Relaxed structures: amorphous Al64Zr19Hf17 oxide

A learned potential made each cell by melting and quenching, and DFT then relaxed it at 0 K.

A cell of the glass, with its volume free (Al24Hf6O62Zr7), relaxed in r2SCAN+rVV10:
99
Lattice="10.351 0 0 0 10.351 0 0 0 10.351" pbc="T T T"
O 0.394 8.676 0.143
O 7.881 10.061 0.068
Zr 1.822 2.308 0.172
Hf 8.899 1.43 0.314
Zr 4.176 9.204 0.374
O 2.697 0.305 0.508
O 6.094 8.479 0.611
Zr 2.3 6.023 0.926
O 0.358 1.05 1.049
Al 9.854 7.31 0.985
Al 1.239 9.839 1.118
O 5.483 0.668 1.348
O 1.993 3.963 1.269
O 8.113 2.873 1.4
O 5.563 3.713 1.4
O 2.985 7.985 1.521
O 8.942 5.656 1.572
Al 6.855 9.912 1.627
Al 7.3 4.6 1.696
O 8.725 8.332 2.004
Al 5.137 2.172 2.229
O 0.76 6.798 2.298
O 8.327 0.547 2.403
O 6.325 6.113 2.435
O 3.281 5.434 2.687
O 0.833 9.43 2.815
Al 7.419 7.44 2.851
O 3.548 2.402 3.027
Al 8.101 2.258 3.087
Al 2.383 3.834 3.094
O 6.484 8.936 3.13
Al 9.428 9.612 3.084
O 0.555 3.765 3.359
O 7.863 4.171 3.446
Al 4.814 5.933 3.36
O 3.795 9.813 3.415
Hf 9.909 5.545 3.499
O 6.332 2.178 3.601
Hf 2.241 8.017 3.664
O 4.267 7.415 4.086
O 8.505 6.945 4.167
Al 5.186 8.932 4.366
O 9.067 1.982 4.546
O 1.4 1.552 4.634
Al 6.581 3.66 4.592
O 5.207 4.76 4.647
Zr 3.202 0.914 4.703
O 1.107 6.566 4.738
O 8.945 9.509 4.761
O 2.457 4.214 4.883
Al 0.28 2.887 4.997
O 9.755 4.683 5.365
O 2.234 9.048 5.366
Al 8.75 0.636 5.678
Al 3.951 4.12 5.739
Al 8.344 7.928 5.688
O 6.604 8.482 5.713
O 4.722 9.957 5.799
O 4.415 2.454 5.966
O 7.296 3.569 6.144
Zr 1.34 5.351 6.413
O 7.623 6.367 6.531
O 7.234 0.838 6.624
Al 8.538 4.909 6.615
O 2.734 0.764 6.847
O 9.971 1.132 6.787
O 0.761 3.36 6.807
O 4.458 7.396 6.831
Al 6.137 9.808 6.975
O 9.367 8.387 7.068
O 3.355 4.848 7.205
Al 6.178 7.086 7.201
Hf 3.217 8.962 7.154
Al 1.101 0.548 7.39
Al 7.409 2.446 7.583
O 2.013 6.95 7.616
O 9.998 5.789 7.757
Hf 4.147 1.823 7.907
O 8.623 3.85 8.036
Al 10.095 2.629 8.138
O 1.416 9.371 8.089
Al 3.762 6.372 8.223
O 6.677 8.536 8.164
O 4.837 0.017 8.286
O 5.901 2.79 8.421
O 5.584 5.849 8.385
Zr 0.208 7.775 8.472
O 1.154 1.638 8.749
O 8.572 1.656 8.755
O 3.679 8.118 9.167
O 3.613 2.767 9.582
Hf 9.187 5.085 9.647
Zr 5.318 4.304 9.72
Al 7.394 8.499 9.731
O 8.701 7.286 9.778
O 10.252 3.345 9.924
O 3.597 5.527 9.861
O 7.241 4.845 10.226
O 0.566 6.162 10.161

A cell of the glass, with its volume free (Al24Hf7O64Zr7), relaxed in r2SCAN+rVV10:
102
Lattice="10.4181 0 0 0 10.4181 0 0 0 10.4181" pbc="T T T"
Al 8.01 8.888 0.037
O 10.187 2.253 0.124
O 9.567 9.867 0.274
O 7.742 2.013 0.518
O 3.868 8.224 0.507
O 5.091 0.331 0.571
O 8.968 7.355 0.637
O 8.984 4.627 0.662
O 6.465 5.417 0.694
O 1.175 7.508 1.034
Hf 1.625 1.742 1.204
O 2.195 3.567 1.189
Al 0.396 9.086 1.248
O 1.862 10.017 1.477
O 5.237 2.974 1.637
Hf 10.276 5.911 1.704
O 7.264 9.107 1.694
Al 2.763 6.931 1.789
Zr 8.983 2.817 2.097
Al 5.84 10.09 2.068
O 4.465 6.345 2.22
O 3.236 1.339 2.424
Hf 5.739 4.74 2.501
O 1.727 5.675 2.595
O 0.254 1.729 2.651
O 9.988 9.238 2.849
Al 8.391 8.413 2.941
O 7.483 3.916 3.125
O 9.919 4.389 3.07
O 8.843 6.697 3.093
O 4.848 9.122 3.093
O 5.924 0.999 3.245
Al 4.551 2.138 3.246
O 2.656 7.964 3.212
O 8.51 1.21 3.391
Hf 2.882 9.92 3.42
Al 10.087 0.387 3.79
O 4.58 3.759 3.934
Al 1.904 5.232 4.255
O 6.158 5.748 4.263
Zr 4.528 7.451 4.306
O 1.345 0.413 4.451
Hf 8.479 5.188 4.512
O 7.76 8.999 4.46
O 3.686 1.272 4.831
Zr 7.206 0.782 4.871
O 1.72 3.566 4.863
O 3.156 6.12 5.149
Al 2.027 1.881 5.169
O 0.417 5.673 5.181
O 3.445 9.022 5.3
Al 5.61 4.241 5.351
O 9.483 0.016 5.55
O 6.357 2.588 5.542
O 9.073 3.351 5.582
O 8.459 6.787 5.863
Al 8.812 8.593 5.932
Al 0.297 3.856 6.009
O 5.916 10.15 6.109
O 5.237 7.188 6.256
O 7.063 4.734 6.436
Hf 4.025 0.056 6.492
O 0.831 2.104 6.626
O 4.408 4.465 6.67
Al 0.643 6.461 6.781
O 7.775 1.064 6.924
Al 9.584 1.265 6.936
Al 3.86 6.171 6.93
O 0.054 8.163 6.871
Al 7.509 2.985 6.991
O 3.532 2.002 7.333
O 7.7 8.643 7.342
O 0.077 4.904 7.43
Zr 7.003 6.646 7.418
O 2.185 10.393 7.478
O 2.218 6.531 7.727
Al 6.764 10.114 7.766
Al 4.604 3.261 7.897
Al 0.813 9.395 7.92
O 8.991 2.646 8.145
Al 1.954 1.777 8.155
O 10.148 0.328 8.34
O 6.227 2.688 8.315
O 4.908 9.957 8.387
O 4.976 6.227 8.453
O 8.234 5.502 8.728
O 1.586 3.404 8.886
Hf 9.966 4.072 9.24
O 1.684 8.639 9.256
O 7.514 10.362 9.395
O 4.25 3.529 9.594
Al 1.743 6.89 9.577
O 6.881 7.598 9.709
Al 9.05 0.975 9.794
O 2.4 1.12 9.789
Zr 3.462 9.84 9.829
O 0.567 5.654 10.001
Al 2.682 4.168 10.092
Zr 5.08 6.708 10.338
Zr 5.858 2.137 10.354
O 3.048 5.931 10.392
Al 7.957 6.047 10.362

A cell of the glass, with its volume free (Al24Hf6O62Zr7), relaxed in r2SCAN+rVV10:
99
Lattice="10.4328 0 0 0 10.4328 0 0 0 10.4328" pbc="T T T"
O 5.262 0.882 0.059
Hf 10.208 2.686 0.121
Al 1.116 10.159 0.504
O 3.672 4.563 0.56
Al 4.371 9.913 0.589
O 2.475 6.976 0.737
Al 5.52 4.833 0.824
O 8.885 6.633 0.83
O 10.136 0.757 0.922
Al 8.445 0.077 1.034
O 2.759 0.241 1.007
Al 5.989 2.031 1.256
Zr 0.328 6.86 1.27
O 1.593 2.721 1.479
O 0.536 8.895 1.52
O 4.937 6.198 1.832
O 7.491 1.338 1.932
Al 3.122 5.704 1.917
O 5.041 9.134 1.941
O 9.548 3.676 1.955
Al 2.833 1.611 2.164
O 1.32 5.318 2.225
O 4.541 2.155 2.315
O 6.506 3.944 2.326
O 8.325 9.208 2.265
Al 0.767 3.73 2.709
Al 4.781 7.669 2.762
Al 8.188 4.101 2.997
Al 10.052 9.09 3.097
O 10.106 7.285 3.157
O 3.345 4.525 3.402
O 3.238 7.152 3.502
O 9.624 0.415 3.677
Al 8.015 1.142 3.668
O 2.18 1.282 3.715
Al 7.341 8.862 3.705
Zr 4.987 3.452 3.977
O 6.029 7.732 4.033
O 8.149 2.804 4.241
O 6.805 0.014 4.293
O 0.968 9.198 4.316
O 0.491 3.285 4.43
O 8.735 5.298 4.366
Al 2.923 5.737 4.663
O 5.854 5.036 4.839
Al 9.945 6.766 4.837
O 8.576 8.31 4.885
Zr 0.782 0.751 4.996
O 1.303 6.341 5.086
O 3.977 9.535 5.2
O 5.156 2.035 5.276
Zr 2.427 8.364 5.43
Al 7.416 5.158 5.563
Al 9.328 3.207 5.688
Al 5.601 7.158 5.654
Al 1.567 3.582 5.865
O 3.094 4.385 5.93
O 3.956 6.619 5.912
Hf 5.465 0.203 5.987
O 9.612 1.571 6.272
O 1.909 1.976 6.369
O 7.06 6.558 6.49
O 7.987 3.945 6.642
O 9.833 7.052 6.706
O 1.395 9.943 6.677
O 0.17 4.157 6.751
O 5.746 8.559 6.821
Hf 8.085 8.406 6.937
O 7.389 10.324 6.865
Al 3.936 5.282 7.344
O 2.03 7.723 7.388
O 4.207 0.636 7.675
O 5.117 4.055 7.939
O 9.519 9.455 7.896
Zr 2.092 0.958 8.043
O 6.77 2.022 8.014
Al 0.648 8.719 8.007
Hf 0.211 5.67 8.087
Hf 8.599 0.961 8.157
O 2.458 5.317 8.448
O 4.55 6.65 8.418
Al 5.574 8.066 8.536
Zr 7.202 4.072 8.596
O 8.77 5.528 8.724
Hf 4.971 2.111 8.833
O 0.354 1.519 8.944
O 7.282 7.936 8.899
O 2.948 2.55 9.139
O 0.544 7.292 9.335
Zr 2.83 7.432 9.278
O 1.647 9.59 9.308
O 8.609 2.863 9.444
O 4.382 8.834 9.611
O 8.014 0.106 9.827
Al 2.468 4.108 9.812
O 0.698 4.371 9.877
Al 7.937 6.624 9.864
O 6.582 5.555 10.044
O 5.94 3.237 10.377

A cell of the glass, with its volume free (Al24Hf6O62Zr7), relaxed in r2SCAN+rVV10:
99
Lattice="10.3545 0 0 0 10.3545 0 0 0 10.3545" pbc="T T T"
Zr 1.705 9.932 0.06
O 4.305 4.763 0.269
Al 8.968 9.072 0.615
O 6.834 9.403 0.635
O 0.347 8.556 0.668
O 10.188 3.031 0.836
Al 3.587 6.374 0.794
O 7.694 1.606 1.05
Al 0.179 6.844 1.02
O 3.495 9.854 0.983
O 8.515 7.356 1.085
Al 9.473 1.328 1.409
O 1.952 6.492 1.358
O 3.602 2.574 1.488
Al 6.619 7.383 1.5
O 4.736 7.495 1.513
O 6.366 3.908 1.615
Al 4.597 3.96 1.98
O 1.5 0.493 2.098
O 8.885 10.054 2.128
Al 7.027 0.133 2.166
Al 3.337 0.959 2.173
O 10.158 5.625 2.298
Al 4.557 9.059 2.294
O 5.147 0.503 2.52
Al 10.027 3.712 2.518
O 3.738 5.272 2.858
O 6.387 8.765 2.897
O 9.656 2.025 3.042
O 6.617 6.242 3.01
O 1.304 3.833 3.213
Al 6.857 4.492 3.282
O 0.727 7.837 3.34
Zr 1.757 5.904 3.366
O 8.568 4.322 3.515
O 3.317 9.107 3.606
Zr 1.026 9.68 3.748
O 7.18 1.033 3.822
O 3.329 1.619 3.839
O 5.322 3.586 3.781
Al 9.225 5.986 3.788
Al 2.085 2.727 4.319
Al 6.676 7.672 4.253
Al 8.807 1.32 4.383
O 8.434 7.391 4.413
Zr 5.297 1.496 4.499
O 9.53 10.088 4.848
Zr 4.531 5.348 4.95
O 2.835 6.628 4.881
O 0.129 5.718 4.996
O 5.161 7.397 5.109
O 1.048 1.651 5.167
Al 3.326 8.314 5.221
O 2.908 3.949 5.302
O 6.689 4.985 5.332
Al 8.715 8.704 5.556
O 1.774 9.24 5.658
O 8.833 2.413 5.814
O 7.013 8.875 5.818
O 4.732 0.304 5.974
O 6.185 2.41 6.299
Al 0.073 2.065 6.504
Al 10.347 6.315 6.636
Zr 7.599 3.909 6.708
O 9.897 8.076 6.721
Al 5.606 8.354 6.85
O 3.798 8.132 6.942
O 4.239 5.321 7.055
Al 0.737 9.398 7.07
Hf 2.483 4.246 7.267
O 0.595 3.475 7.37
O 1.597 6.215 7.38
O 10.23 0.561 7.468
O 9.009 5.448 7.496
Hf 5.334 1.24 7.69
O 3.643 2.599 7.77
O 6.448 7.036 7.795
Al 2.636 7.503 8.08
O 5.455 9.543 8.248
O 6.51 4.231 8.419
O 7.343 0.728 8.502
O 1.652 8.922 8.506
Al 9.056 0.975 8.739
O 8.831 2.726 8.729
Hf 5.238 5.802 8.784
O 8.428 8.661 9.179
O 2.022 4.214 9.324
Zr 8.242 6.555 9.278
Al 6.866 9.539 9.255
Hf 10.25 4.092 9.424
O 3.578 6.903 9.413
O 5.331 2.132 9.639
O 2.027 1.373 9.707
O 10.299 6.138 9.746
Hf 3.353 2.793 9.844
O 9.812 0.399 10.223
Hf 7.086 3.103 10.248
O 8.377 4.691 10.21
O 6.445 6.525 10.268

A cell of the glass, with its volume free (Al24Hf7O64Zr7), relaxed in r2SCAN+rVV10:
102
Lattice="10.4675 0 0 0 10.4675 0 0 0 10.4675" pbc="T T T"
Hf 5.756 1.867 0.124
O 6.93 8.632 0.055
O 9.999 9.259 0.147
O 7.76 0.661 0.252
Al 6.901 6.872 0.508
O 1.503 0.932 0.581
O 4.195 0.72 0.714
Al 9.865 6.451 0.727
Al 2.483 7.338 0.693
Al 8.361 9.382 0.85
O 7.157 3.213 1.075
O 2.692 9.036 1.148
O 9.683 4.74 1.224
O 4.598 3.356 1.458
O 0.917 7.061 1.538
O 6.13 5.648 1.615
O 3.574 6.234 1.554
O 8.437 7.495 1.69
Zr 0.901 10.034 1.947
O 6.083 0.958 2.187
Zr 7.964 1.629 2.34
O 1.783 3.876 2.285
O 5.343 8.329 2.338
O 9.039 10.257 2.275
Al 6.077 4.039 2.485
Hf 4.552 10.119 2.465
Al 3.386 3.553 2.826
Zr 0.084 4.251 3.209
Zr 4.806 6.628 3.213
O 2.705 10.315 3.246
O 9.319 2.771 3.32
Al 0.846 7.176 3.344
Al 8.345 7.204 3.502
O 0.331 8.788 3.533
O 0.43 0.802 3.568
O 4.619 4.608 3.584
O 9.855 6.213 3.604
O 6.903 3.055 3.662
O 6.887 6.287 4.051
O 2.247 6.519 4.095
Al 9.506 10.052 4.083
O 3.076 2.422 4.153
Al 1.999 1.008 4.314
O 8.003 0.846 4.392
O 8.302 8.707 4.408
O 5.088 10.31 4.513
Al 8.166 2.656 5.042
O 4.359 7.545 5.042
O 0.854 3.91 5.111
Al 6.468 0.639 5.279
O 8.619 4.341 5.414
Al 7.4 5.548 5.599
Al 2.908 6.675 5.7
Al 4.838 9.029 5.872
O 9.892 10.086 5.856
Zr 2.599 3.275 6.032
O 1.745 1.248 6.054
O 6.749 2.121 6.207
O 8.472 6.835 6.176
O 9.505 2.295 6.32
O 6.47 9.648 6.412
Hf 8.423 8.842 6.52
Al 10.06 4.02 6.579
O 3.131 5.132 6.584
Al 0.105 0.993 6.673
O 6.289 5.153 6.915
O 3.67 9.859 6.91
O 4.271 2.456 6.951
O 0.245 5.71 6.96
O 2.286 7.42 7.142
O 4.946 7.867 7.525
Al 3.906 0.914 7.712
O 1.188 3.407 7.714
Al 5.99 2.691 7.757
Al 5.966 6.503 7.942
O 9.922 8.35 7.869
O 7.347 7.649 8.112
O 9.039 4.417 8.202
Hf 9.192 6.47 8.153
Al 3.274 8.412 8.248
Zr 1.757 5.618 8.274
O 8.05 10.228 8.266
O 10.454 0.718 8.456
O 5.514 0.945 8.602
Hf 6.212 9.344 8.723
O 2.771 1.229 8.959
O 7.439 2.511 8.955
Al 0.199 9.439 8.993
O 1.893 9.208 9.141
Al 8.667 1.176 9.163
O 5.192 3.463 9.343
O 4.31 9.31 9.458
Hf 1.336 2.437 9.622
O 0.282 6.356 9.569
O 3.051 6.755 9.554
O 5.704 6.22 9.659
O 2.438 4.174 9.827
O 9.785 2.445 10.113
Hf 8.509 3.985 10.105
O 8.299 6.111 10.088
Al 2.941 10.303 10.223
Zr 4.275 4.98 10.46

A cell of the glass, with its volume free (Al24Hf6O64Zr8), relaxed in r2SCAN+rVV10:
102
Lattice="10.4175 0 0 0 10.4175 0 0 0 10.4175" pbc="T T T"
O 7.276 1.591 0.151
O 1.779 3.848 0.244
O 9.962 2.549 0.435
Al 7.648 10.365 0.516
O 5.134 6.994 0.647
Zr 5.308 4.73 0.674
Al 1.982 5.667 0.825
Hf 8.069 3.385 0.88
O 6.638 9.004 0.921
Al 7.208 7.323 1.015
Al 9.815 9.056 0.976
O 2.194 0.604 1.09
Al 4.924 8.887 1.148
Al 2.057 9.135 1.062
O 4.874 0.29 1.265
O 7.135 5.53 1.344
O 2.633 7.367 1.343
O 9.054 7.459 1.251
Al 9.484 5.8 1.542
Zr 1.301 2.306 1.702
O 3.461 5.06 1.706
O 8.797 10.288 1.84
O 0.707 5.717 2.043
O 6.257 3.353 2.089
O 0.748 9.121 2.317
O 3.357 2.552 2.402
O 8.879 4.483 2.623
Al 3.795 6.677 2.58
Hf 5.131 1.656 2.654
O 4.535 8.29 2.829
O 10.179 1.73 3.102
O 7.22 7.322 3.1
Al 8.799 0.628 3.437
O 5.074 5.523 3.423
O 7.069 1.194 3.497
Zr 7.06 5.209 3.513
O 1.425 3.569 3.571
Hf 3.498 4.098 3.738
O 4.016 0.234 3.898
O 2.676 6.093 3.897
Al 0.38 8.818 3.982
Zr 0.725 5.59 4.221
O 10.012 7.255 4.201
Al 4.844 9.131 4.311
O 9.265 9.617 4.383
O 4.864 2.683 4.487
Al 0.194 2.516 4.646
Hf 7.999 8.029 4.772
Al 2.642 0.249 4.987
O 7.165 3.722 4.978
O 1.785 9.07 5.035
O 6.435 9.351 4.988
Al 7.006 1.995 5.085
O 7.922 6.069 5.223
O 10.17 4.1 5.35
O 1.237 1.291 5.403
O 8.822 1.647 5.394
O 3.177 3.95 5.767
O 4.149 8.699 5.87
O 1.438 6.359 6.072
Al 4.302 2.449 6.22
Al 2.594 7.847 6.326
O 5.91 1.425 6.375
O 3.358 0.868 6.509
Zr 8.428 4.438 6.458
Al 2.502 5.153 6.886
O 7.509 8.324 7.055
Zr 5.741 9.81 7.127
Al 8.963 1.259 7.188
O 9.998 10.127 7.335
O 3.472 6.55 7.386
Zr 1.503 0.596 7.574
O 7.949 2.77 7.611
O 7.4 5.623 7.721
O 4.637 3.115 7.829
O 2 8.777 7.808
O 7.575 0.252 7.874
O 0.041 2.047 7.917
O 9.829 4.907 7.949
O 2.024 4.023 8.135
Al 6.684 7.142 8.115
Al 8.766 9.156 8.192
O 9.686 7.542 8.378
O 5.268 8.115 8.353
Zr 6.266 2.161 8.721
O 5.092 0.424 8.835
Al 8.805 6.037 8.934
Al 0.878 7.893 8.893
O 2.519 1.514 9.058
Al 3.373 3.37 9.14
Hf 0.304 3.616 9.172
Hf 3.747 7.15 9.346
O 4.065 5.132 9.538
O 1.717 6.488 9.58
O 7.476 7.045 9.659
O 6.781 3.916 9.834
O 8.793 9.574 9.902
Al 3.807 0.752 10.216
O 4.496 2.588 10.338
O 0.794 8.976 10.254
O 3.566 9.154 10.345
O 9.346 4.993 10.355
